Relaxed point defects in Ag2GeSe2S (Cmc21)

Each is one defect in a periodic cell, named by the atoms that it adds and removes. Nearby atoms may have rearranged, and its site needn't be the most stable one. Unless it was free, the lattice is the bulk crystal's, which may come from another functional.

One interstitial O atom (Ag16Ge8OS8Se16, charge -2), loosely relaxed in r2SCAN+rVV10:
49
Lattice="0 7.2202 -6.5637 0 7.2202 6.5637 12.0961 0 0" pbc="T T T"
S 6.077 8.182 -4.333
Se 3.971 5.117 -4.053
Se 7.918 4.918 -4.01
Se 10.092 8.675 -4.013
Se 1.827 9.079 -3.965
Ag 10.539 6.046 -3.81
Ag 1.443 6.528 -3.629
Ge 5.997 6.047 -3.441
Ag 4.391 9.698 -3.253
Ag 7.782 9.791 -3.291
Ge 11.833 9.972 -3.169
O 11.232 11.467 -2.313
Se 10.14 5.754 -1.208
S 0.209 2.621 -1.107
Se 1.961 5.851 -1.085
S 6.049 6.207 -1.055
Se 1.755 12.933 -0.995
S 0.147 9.39 -0.789
Se 7.984 2.245 -0.678
Se 4.061 9.424 -0.679
Se 8.034 9.38 -0.675
Se 3.984 2.085 -0.584
Ge 11.908 11.635 -0.586
Ge 0.006 4.797 -0.38
Ag 4.172 4.681 -0.192
Ge 6.03 1.117 -0.137
Ag 10.497 1.314 -0.08
Ge 6.031 8.344 -0.136
Ag 7.718 11.909 -0.115
Ag 4.084 12.004 -0.112
Se 10.1 13.101 -0.076
Ag 7.983 4.835 -0.006
Ag 10.303 8.009 0.073
Ag 1.92 7.99 0.344
Ag 1.425 0.662 0.355
S 11.814 4.744 1.781
S 0.313 11.651 2.102
S 5.959 8.236 2.233
Se 4.114 4.95 2.465
Se 8.083 5.1 2.616
Se 10.216 8.614 2.614
Se 2.112 8.489 2.828
Ag 1.557 5.926 2.898
Ge 6.034 6.093 3.085
Ge 0.14 9.705 3.145
Ag 7.792 9.638 3.275
Ag 4.343 9.927 3.447
Ag 10.2 6.405 3.895
S 5.971 6.215 5.463

One interstitial O atom (Ag16Ge8OS8Se16, charge -1, atomic moments summing to 0.8 μB), loosely relaxed in r2SCAN+rVV10:
49
Lattice="0 7.2202 -6.5637 0 7.2202 6.5637 12.0961 0 0" pbc="T T T"
S 6.088 8.183 -4.336
Se 7.878 4.876 -4.053
Se 3.971 5.108 -4.065
Ag 10.435 6.023 -3.95
Se 10.005 8.665 -3.943
Se 1.795 9.04 -3.943
Ag 1.463 6.465 -3.631
Ge 5.989 6.065 -3.44
Ag 4.374 9.68 -3.272
Ag 7.691 9.869 -3.229
Ge 11.811 9.852 -3.073
O 11.231 11.404 -2.275
Se 10.202 5.843 -1.277
S 0.247 2.658 -1.08
Se 1.998 5.891 -1.077
S 6.056 6.225 -1.069
Se 1.776 12.913 -1
Se 7.978 2.271 -0.673
S 0.076 9.355 -0.702
Se 4.066 9.475 -0.697
Se 3.974 2.057 -0.557
Se 8.052 9.386 -0.64
Ge 11.938 11.624 -0.552
Ge 0.035 4.851 -0.396
Ag 4.186 4.663 -0.235
Ag 7.843 11.958 -0.187
Ge 6.038 1.11 -0.139
Ag 8.048 4.88 -0.093
Ge 6.024 8.368 -0.143
Ag 4.141 12.052 -0.116
Se 10.189 13.231 -0.131
Ag 10.497 1.494 0.023
Ag 1.989 8.046 0.325
Ag 10.215 7.969 0.268
Ag 1.418 0.642 0.362
S 11.849 4.695 1.767
S 0.206 11.644 2.127
S 5.879 8.229 2.214
Se 4.111 4.928 2.425
Se 8.067 5.116 2.536
Se 2.08 8.492 2.823
Se 10.146 8.572 2.784
Ag 1.608 5.903 2.888
Ge 6.019 6.089 3.06
Ge 0.101 9.674 3.193
Ag 7.65 9.633 3.31
Ag 4.304 9.938 3.493
Ag 10.49 6.181 3.605
S 6.02 6.214 5.437

One interstitial O atom (Ag32Ge16OS16Se32), relaxed in r2SCAN+rVV10:
97
Lattice="12.0961 -7.2202 0 -12.0961 -7.2202 0 0 -7.2202 -13.1274" pbc="T T T"
Ag 1.692 -20.541 -13.126
Ag 7.537 -16.957 -13.063
Ag -7.588 -16.95 -13.084
Ag -4.276 -16.878 -13.074
Ag 4.283 -16.903 -13.087
Ag -1.687 -13.395 -13.071
Ag 1.713 -13.395 -13.029
S -0.016 -17.101 -11.118
S -6.086 -13.482 -10.891
S 6.105 -13.466 -10.902
S 0.007 -9.913 -10.866
Se 10.087 -13.142 -10.701
Se -4.007 -16.594 -10.492
Se 4 -16.571 -10.509
Se -10.122 -13.077 -10.503
Se -1.964 -13.124 -10.492
Se 1.963 -13.134 -10.455
Se -4.12 -9.474 -10.503
Se 4.111 -9.479 -10.516
Ge -0.053 -19.229 -10.266
Ge -6.027 -15.591 -9.97
Ge 6.021 -15.572 -9.978
Ge -0.002 -12.013 -9.959
Ag -7.747 -11.854 -9.912
Ag 7.832 -11.898 -9.899
Ag -1.681 -8.353 -9.851
Ag -4.373 -11.983 -9.827
Ag 4.389 -11.979 -9.84
Ag 1.687 -8.367 -9.844
Ag -1.533 -15.597 -9.707
Ag 1.494 -15.619 -9.719
O -0.226 -18.426 -8.622
S 0.002 -11.797 -7.616
S -6.003 -8.175 -7.621
S 5.995 -8.188 -7.614
Se -4.001 -12.289 -7.251
Se 4.035 -12.274 -7.26
Se 7.978 -12.159 -7.284
Se -7.922 -12.13 -7.298
Se 2.015 -8.653 -7.269
Se -1.978 -8.621 -7.273
Se 1.951 -15.981 -7.171
Se -1.925 -15.937 -7.142
S -0.05 -4.686 -7.139
Ge -6.008 -13.299 -6.721
Ge 6.036 -13.287 -6.721
Ge 0.01 -9.676 -6.72
Ag 1.63 -13.465 -6.603
Ag -4.373 -9.802 -6.577
Ag 1.941 -6.148 -6.613
Ag -1.587 -13.439 -6.546
Ag 4.41 -9.811 -6.513
Ag -7.655 -9.664 -6.47
Ag 7.693 -9.679 -6.506
Ag -1.941 -6.186 -6.383
Ge 0.008 -16.955 -6.327
S 0.033 -9.793 -4.37
S -6.017 -6.216 -4.354
S 6.005 -6.224 -4.359
Se 1.98 -12.961 -4.046
Se -1.997 -12.921 -4.012
Se -4.087 -9.406 -4.003
Se 4.074 -9.418 -3.961
Se 1.965 -5.644 -3.997
S -0.013 -2.455 -4.035
Se -8.026 -9.382 -3.915
Se 8.021 -9.371 -3.933
Se -2.032 -5.636 -3.828
Ge 0.007 -11.902 -3.453
Ag -1.696 -8.185 -3.487
Ge -6.037 -8.309 -3.419
Ge 6.033 -8.314 -3.418
Ag 1.714 -8.149 -3.421
Ag -4.457 -11.883 -3.269
Ag 4.385 -11.923 -3.258
Ge -0.007 -4.643 -3.306
Ag 4.417 -4.653 -3.21
Ag -4.533 -4.594 -3.156
Ag -10.286 -8.12 -3.077
Ag 10.27 -8.087 -3.059
S 0.031 -11.787 -1.115
S -6.007 -8.16 -1.057
S 5.993 -8.151 -1.059
S 0.029 -4.609 -0.966
Se -1.972 -8.588 -0.873
Se 1.969 -8.583 -0.835
Se -4.107 -12.167 -0.707
Se 4.087 -12.198 -0.679
Se -4.071 -4.984 -0.623
Se 4.058 -4.982 -0.647
Se 10.077 -8.71 -0.548
Se -10.094 -8.639 -0.547
Ge -0.008 -9.645 -0.276
Ag -1.709 -13.355 -0.212
Ge -6.047 -6.072 -0.114
Ge 6.04 -6.057 -0.127
Ge 0.008 -2.495 -0.085
